Relaxed structures: F-43m InP(100) on I-4 Cu2ZnGeTe4(100)

4 cells of InP(100) on 1 of Cu2ZnGeTe4(100), with [010] along [010]; the film is strained by +1.8% and +1.3% in the plane and −1.9% along its normal. The learned potential PET-MAD placed the film on the substrate, for up to three pairs of terminations. DFT then relaxed up to 6 Å on each side of the interface, with the rest of the substrate held and the rest of the film rigid, and the same atoms of each slab alone.

The interface (16 Cu, 8 Ge, 32 In, 32 P, 32 Te and 8 Zn atoms), relaxed in r2SCAN+rVV10:
128
Lattice="5.9938 0 0 0 11.93 0 0 0 61.44" pbc="T T F"
Te 1.257 4.609 6.919
Te 4.768 1.416 6.956
Ge 0.028 3.064 8.489
Cu 2.703 5.321 8.74
Zn 3.227 0.761 8.778
Cu 0.016 8.982 9.682
Te 1.702 7.307 10.062
Te 4.277 10.586 10.126
Te 4.49 4.423 10.189
Te 1.372 1.569 10.27
Zn 0.014 5.985 11.647
Cu 5.935 11.85 11.633
Cu 2.991 2.973 11.677
Ge 2.981 8.937 11.709
Te 4.501 1.475 13.111
Te 1.565 4.49 13.184
Te 4.489 7.44 13.244
Te 1.432 10.455 13.172
Zn 2.997 0 14.676
Ge 0 2.983 14.676
Cu 2.997 5.965 14.676
Cu 0 8.947 14.676
Te 1.504 7.44 16.108
Te 1.493 1.475 16.241
Te 4.429 4.49 16.169
Te 4.562 10.455 16.18
Cu 0 0 17.673
Cu 2.997 2.983 17.673
Zn 0 5.965 17.673
Ge 2.997 8.947 17.673
Te 4.501 1.475 19.105
Te 1.565 4.49 19.177
Te 4.489 7.44 19.238
Te 1.432 10.455 19.166
Zn 2.997 0 20.67
Ge 0 2.983 20.67
Cu 2.997 5.965 20.67
Cu 0 8.947 20.67
Te 1.504 7.44 22.102
Te 1.493 1.475 22.235
Te 4.429 4.49 22.163
Te 4.562 10.455 22.174
Cu 0 0 23.667
Cu 2.997 2.983 23.667
Zn 0 5.965 23.667
Ge 2.997 8.947 23.667
Te 4.501 1.475 25.099
Te 1.565 4.49 25.171
Te 4.489 7.44 25.232
Te 1.432 10.455 25.159
Zn 2.992 0.022 26.66
Ge 5.985 2.973 26.655
Cu 3.007 5.971 26.677
Cu 5.966 8.954 26.652
Te 1.485 7.463 28.079
Te 1.493 1.487 28.22
Te 4.468 4.498 28.156
Te 4.547 10.457 28.161
Ge 2.837 9.103 29.63
Cu 2.899 3.108 29.679
Zn 0.28 5.725 29.651
Cu 0.155 11.767 29.698
Te 4.53 1.473 30.872
Te 4.503 7.426 30.945
P 1.59 4.386 30.982
P 1.493 10.5 30.961
In 0.122 3.05 32.537
In 2.857 5.776 32.62
In 0.176 9.048 32.595
In 2.995 11.848 32.565
P 1.527 1.457 34
P 4.537 4.446 34.017
P 1.526 7.433 34.036
P 4.546 10.413 34.016
In 3.035 2.94 35.452
In 0.013 5.938 35.473
In 3.048 8.919 35.468
In 0.038 11.923 35.465
P 4.53 1.465 36.911
P 1.533 4.447 36.911
P 4.53 7.43 36.911
P 1.533 10.412 36.911
In 0.035 2.956 38.354
In 3.032 5.939 38.354
In 0.035 8.921 38.354
In 3.032 11.904 38.354
P 1.533 1.465 39.797
P 4.53 4.447 39.797
P 1.533 7.43 39.797
P 4.53 10.412 39.797
In 3.032 2.956 41.24
In 0.035 5.939 41.24
In 3.032 8.921 41.24
In 0.035 11.904 41.24
P 4.53 1.465 42.683
P 1.533 4.447 42.683
P 4.53 7.43 42.683
P 1.533 10.412 42.683
In 0.035 2.956 44.126
In 3.032 5.939 44.126
In 0.035 8.921 44.126
In 3.032 11.904 44.126
P 1.533 1.465 45.569
P 4.53 4.447 45.569
P 1.533 7.43 45.569
P 4.53 10.412 45.569
In 3.032 2.956 47.012
In 0.035 5.939 47.012
In 3.032 8.921 47.012
In 0.035 11.904 47.012
P 4.53 1.465 48.455
P 1.533 4.447 48.455
P 4.53 7.43 48.455
P 1.533 10.412 48.455
In 0.054 2.974 49.893
In 3.015 5.918 49.897
In 0.054 8.939 49.893
In 3.015 11.883 49.897
P 1.535 1.467 51.364
P 4.532 4.443 51.362
P 1.535 7.432 51.364
P 4.532 10.408 51.362
In 5.681 0.325 52.723
In 3.391 2.599 52.734
In 5.681 6.29 52.723
In 3.391 8.564 52.734
P 4.51 1.425 54.546
P 4.51 7.39 54.546

The strained slab of F-43m InP(100) alone (32 In and 32 P atoms), relaxed in r2SCAN+rVV10:
64
Lattice="5.9938 0 0 0 11.93 0 0 0 38.4" pbc="T T F"
P 1.542 9.873 7.382
P 1.512 6.082 8.61
In 3.974 6.743 8.864
In 5.823 8.975 8.938
In 2.447 11.332 9.077
In 0.758 3.795 9.588
P 1.594 1.514 10.372
P 4.5 4.566 10.415
P 1.327 7.381 10.427
P 4.442 10.527 10.476
In 0.032 0.039 11.886
In 3.113 2.971 11.904
In 3.039 8.881 11.86
In 5.977 5.917 12.008
P 4.525 1.461 13.369
P 1.528 4.444 13.369
P 4.525 7.426 13.369
P 1.528 10.409 13.369
In 0.03 2.952 14.812
In 3.026 5.935 14.812
In 0.03 8.917 14.812
In 3.026 11.9 14.812
P 1.528 1.461 16.255
P 4.525 4.444 16.255
P 1.528 7.426 16.255
P 4.525 10.409 16.255
In 3.026 2.952 17.698
In 0.03 5.935 17.698
In 3.026 8.917 17.698
In 0.03 11.9 17.698
P 4.525 1.461 19.141
P 1.528 4.444 19.141
P 4.525 7.426 19.141
P 1.528 10.409 19.141
In 0.03 2.952 20.584
In 3.026 5.935 20.584
In 0.03 8.917 20.584
In 3.026 11.9 20.584
P 1.528 1.461 22.027
P 4.525 4.444 22.027
P 1.528 7.426 22.027
P 4.525 10.409 22.027
In 3.026 2.952 23.47
In 0.03 5.935 23.47
In 3.026 8.917 23.47
In 0.03 11.9 23.47
P 4.525 1.461 24.913
P 1.528 4.444 24.913
P 4.525 7.426 24.913
P 1.528 10.409 24.913
In 0.049 2.97 26.351
In 3.01 5.915 26.355
In 0.049 8.935 26.351
In 3.01 11.88 26.355
P 1.529 1.464 27.822
P 4.527 4.439 27.82
P 1.529 7.428 27.822
P 4.527 10.404 27.82
In 5.675 0.322 29.181
In 3.386 2.595 29.192
In 5.675 6.287 29.181
In 3.386 8.56 29.192
P 4.505 1.421 31.004
P 4.505 7.386 31.004

The interface (16 Cu, 8 Ge, 32 In, 32 P, 32 Te and 8 Zn atoms), relaxed in r2SCAN+rVV10:
128
Lattice="5.9938 0 0 0 11.93 0 0 0 61.44" pbc="T T F"
Te 0.993 11.089 6.629
Te 4.999 1.145 6.834
Ge 0.539 3.12 8.057
Zn 2.905 0.108 8.283
Cu 0.443 9.621 8.55
Cu 3.014 5.899 9.063
Te 4.635 4.226 9.701
Te 1.389 7.577 9.7
Te 4.413 10.474 9.783
Te 1.523 1.527 9.948
Cu 3.034 3.007 11.339
Zn 5.919 5.911 11.261
Ge 2.985 8.943 11.331
Cu 5.96 11.893 11.254
Te 4.501 1.475 12.732
Te 1.565 4.49 12.804
Te 1.432 10.455 12.792
Te 4.489 7.44 12.865
Zn 2.997 0 14.297
Ge 0 2.983 14.297
Cu 2.997 5.965 14.297
Cu 0 8.947 14.297
Te 1.504 7.44 15.729
Te 4.429 4.49 15.789
Te 4.562 10.455 15.801
Te 1.493 1.475 15.861
Cu 0 0 17.294
Cu 2.997 2.983 17.294
Zn 0 5.965 17.294
Ge 2.997 8.947 17.294
Te 4.501 1.475 18.726
Te 1.565 4.49 18.798
Te 1.432 10.455 18.786
Te 4.489 7.44 18.858
Zn 2.997 0 20.29
Ge 0 2.983 20.29
Cu 2.997 5.965 20.29
Cu 0 8.947 20.29
Te 1.504 7.44 21.722
Te 4.429 4.49 21.783
Te 4.562 10.455 21.795
Te 1.493 1.475 21.855
Cu 0 0 23.287
Cu 2.997 2.983 23.287
Zn 0 5.965 23.287
Ge 2.997 8.947 23.287
Te 4.501 1.475 24.719
Te 1.565 4.49 24.792
Te 1.432 10.455 24.78
Te 4.489 7.44 24.852
Ge 0.038 2.927 26.258
Cu 2.989 5.98 26.302
Cu 5.938 8.945 26.264
Zn 3.082 11.908 26.298
Te 1.495 7.521 27.738
Te 4.53 4.519 27.773
Te 1.417 1.333 27.853
Te 4.511 10.397 27.859
Cu 2.847 3.086 28.889
Ge 2.211 9.74 29.145
Zn 0.221 5.908 29.236
Cu 0.411 11.342 29.4
Te 3.546 8.413 31.112
P 5.547 0.436 31.183
Te 2.356 3.594 31.313
P 0.538 5.42 31.484
In 4.66 10.574 32.669
In 1.226 1.244 32.822
In 1.606 7.359 32.873
In 4.602 4.47 32.952
P 0.055 8.934 34.181
P 2.983 11.87 34.2
P 5.985 2.897 34.377
P 3.096 5.949 34.385
In 4.443 1.398 35.738
In 4.59 7.493 35.747
In 1.532 10.399 35.707
In 1.524 4.426 35.755
P 3.022 2.946 37.182
P 0.025 5.929 37.182
P 3.022 8.911 37.182
P 0.025 11.894 37.182
In 1.524 1.455 38.625
In 4.521 4.438 38.625
In 1.524 7.42 38.625
In 4.521 10.402 38.625
P 0.025 2.946 40.068
P 3.022 5.929 40.068
P 0.025 8.911 40.068
P 3.022 11.894 40.068
In 4.521 1.455 41.511
In 1.524 4.438 41.511
In 4.521 7.42 41.511
In 1.524 10.402 41.511
P 3.022 2.946 42.954
P 0.025 5.929 42.954
P 3.022 8.911 42.954
P 0.025 11.894 42.954
In 1.524 1.455 44.397
In 4.521 4.438 44.397
In 1.524 7.42 44.397
In 4.521 10.402 44.397
P 0.025 2.946 45.84
P 3.022 5.929 45.84
P 0.025 8.911 45.84
P 3.022 11.894 45.84
In 4.521 1.455 47.283
In 1.524 4.438 47.283
In 4.521 7.42 47.283
In 1.524 10.402 47.283
P 3.022 2.946 48.727
P 0.025 5.929 48.727
P 3.022 8.911 48.727
P 0.025 11.894 48.727
In 1.507 1.435 50.168
In 4.54 4.455 50.164
In 1.507 7.4 50.168
In 4.54 10.42 50.164
P 0.027 2.949 51.636
P 3.024 5.924 51.633
P 0.027 8.914 51.636
P 3.024 11.889 51.633
In 4.173 1.807 52.994
In 1.883 4.08 53.005
In 4.173 7.772 52.994
In 1.883 10.045 53.005
P 3.002 2.906 54.818
P 3.002 8.871 54.818

The interface (16 Cu, 8 Ge, 32 In, 32 P, 32 Te and 8 Zn atoms), relaxed in r2SCAN+rVV10:
128
Lattice="5.9938 0 0 0 11.93 0 0 0 60.48" pbc="T T F"
Te 0.993 11.089 6.74
Te 4.999 1.145 6.944
Ge 0.539 3.12 8.168
Zn 2.905 0.108 8.393
Cu 0.443 9.621 8.661
Cu 3.014 5.899 9.173
Te 4.635 4.226 9.812
Te 1.389 7.577 9.811
Te 4.413 10.474 9.894
Te 1.523 1.527 10.059
Cu 3.034 3.007 11.45
Zn 5.919 5.911 11.371
Ge 2.985 8.943 11.441
Cu 5.96 11.893 11.364
Te 4.501 1.475 12.842
Te 1.565 4.49 12.915
Te 1.432 10.455 12.903
Te 4.489 7.44 12.975
Zn 2.997 0 14.407
Ge 0 2.983 14.407
Cu 2.997 5.965 14.407
Cu 0 8.947 14.407
Te 1.504 7.44 15.839
Te 4.429 4.49 15.9
Te 4.562 10.455 15.912
Te 1.493 1.475 15.972
Cu 0 0 17.404
Cu 2.997 2.983 17.404
Zn 0 5.965 17.404
Ge 2.997 8.947 17.404
Te 4.501 1.475 18.836
Te 1.565 4.49 18.908
Te 1.432 10.455 18.897
Te 4.489 7.44 18.969
Zn 2.997 0 20.401
Ge 0 2.983 20.401
Cu 2.997 5.965 20.401
Cu 0 8.947 20.401
Te 1.504 7.44 21.833
Te 4.429 4.49 21.894
Te 4.562 10.455 21.905
Te 1.493 1.475 21.966
Cu 0 0 23.398
Cu 2.997 2.983 23.398
Zn 0 5.965 23.398
Ge 2.997 8.947 23.398
Te 4.501 1.475 24.83
Te 1.565 4.49 24.902
Te 1.432 10.455 24.89
Te 4.489 7.44 24.963
Zn 3.056 0.02 26.44
Ge 0.002 2.946 26.439
Cu 3.023 5.931 26.413
Cu 5.924 9 26.353
Te 1.496 7.522 27.682
Te 4.487 4.518 27.94
Te 4.571 10.447 27.956
Te 1.488 1.398 28.073
Cu 2.543 3.444 29.095
Cu 0.805 11.014 29.052
Ge 2.532 9.361 29.327
Zn 5.898 6.335 29.38
Te 3.933 7.518 30.705
Te 1.545 4.901 30.828
In 5.515 9.132 32.524
In 5.858 3.349 32.564
P 1.35 1.485 33.097
P 3.98 10.95 33.083
P 4.01 4.83 33.194
P 1.318 7.615 33.192
In 5.66 0.257 34.608
In 2.64 3.145 34.622
In 2.694 9.298 34.618
In 5.663 6.254 34.655
P 4.178 1.739 36.109
P 1.174 4.715 36.083
P 4.141 7.739 36.094
P 1.15 10.705 36.106
In 2.661 0.261 37.534
In 5.658 3.243 37.534
In 2.661 6.226 37.534
In 5.658 9.208 37.534
P 1.163 1.752 38.977
P 4.16 4.734 38.977
P 1.163 7.717 38.977
P 4.16 10.7 38.977
In 5.658 0.261 40.42
In 2.661 3.243 40.42
In 5.658 6.226 40.42
In 2.661 9.208 40.42
P 4.16 1.752 41.863
P 1.163 4.734 41.863
P 4.16 7.717 41.863
P 1.163 10.7 41.863
In 2.661 0.261 43.307
In 5.658 3.243 43.307
In 2.661 6.226 43.307
In 5.658 9.208 43.307
P 1.163 1.752 44.75
P 4.16 4.734 44.75
P 1.163 7.717 44.75
P 4.16 10.7 44.75
In 5.658 0.261 46.193
In 2.661 3.243 46.193
In 5.658 6.226 46.193
In 2.661 9.208 46.193
P 4.16 1.752 47.636
P 1.163 4.734 47.636
P 4.16 7.717 47.636
P 1.163 10.7 47.636
In 2.661 0.261 49.079
In 5.658 3.243 49.079
In 2.661 6.226 49.079
In 5.658 9.208 49.079
P 1.166 1.745 50.516
P 4.156 4.739 50.513
P 1.166 7.71 50.516
P 4.156 10.704 50.513
In 5.657 0.259 51.978
In 2.663 3.243 51.971
In 5.657 6.224 51.978
In 2.663 9.208 51.971
P 4.351 1.945 53.501
P 0.974 4.538 53.501
P 4.351 7.91 53.501
P 0.974 10.503 53.501
In 2.655 0.266 53.681
In 2.655 6.231 53.681

The strained slab of F-43m InP(100) alone (32 In and 32 P atoms), relaxed in r2SCAN+rVV10:
64
Lattice="5.9938 0 0 0 11.93 0 0 0 34.56" pbc="T T F"
In 5.695 3.255 6.84
In 5.695 9.22 6.839
P 1.385 1.574 7.066
P 4.01 4.936 7.067
P 1.386 7.54 7.066
P 4.011 10.9 7.066
In 5.695 0.272 8.607
In 2.698 3.255 8.602
In 5.695 6.238 8.606
In 2.698 9.22 8.601
P 4.197 1.766 10.066
P 1.198 4.744 10.067
P 4.197 7.731 10.066
P 1.199 10.708 10.066
In 2.698 0.272 11.508
In 5.695 3.254 11.508
In 2.698 6.237 11.508
In 5.695 9.219 11.508
P 1.2 1.763 12.951
P 4.197 4.745 12.951
P 1.2 7.728 12.951
P 4.197 10.71 12.951
In 5.695 0.272 14.394
In 2.698 3.254 14.394
In 5.695 6.237 14.394
In 2.698 9.219 14.394
P 4.197 1.763 15.837
P 1.2 4.745 15.837
P 4.197 7.728 15.837
P 1.2 10.71 15.837
In 2.698 0.272 17.28
In 5.695 3.254 17.28
In 2.698 6.237 17.28
In 5.695 9.219 17.28
P 1.2 1.763 18.723
P 4.197 4.745 18.723
P 1.2 7.728 18.723
P 4.197 10.71 18.723
In 5.695 0.272 20.166
In 2.698 3.254 20.166
In 5.695 6.237 20.166
In 2.698 9.219 20.166
P 4.197 1.763 21.609
P 1.2 4.745 21.609
P 4.197 7.728 21.609
P 1.2 10.71 21.609
In 2.698 0.272 23.052
In 5.695 3.254 23.052
In 2.698 6.237 23.052
In 5.695 9.219 23.052
P 1.203 1.756 24.489
P 4.193 4.75 24.487
P 1.203 7.721 24.489
P 4.193 10.715 24.487
In 2.7 3.253 25.945
In 2.7 9.219 25.945
In 5.694 0.269 25.952
In 5.694 6.234 25.952
P 4.388 1.955 27.475
P 1.011 4.549 27.475
P 4.388 7.92 27.475
P 1.011 10.514 27.475
In 2.692 0.277 27.655
In 2.692 6.242 27.655
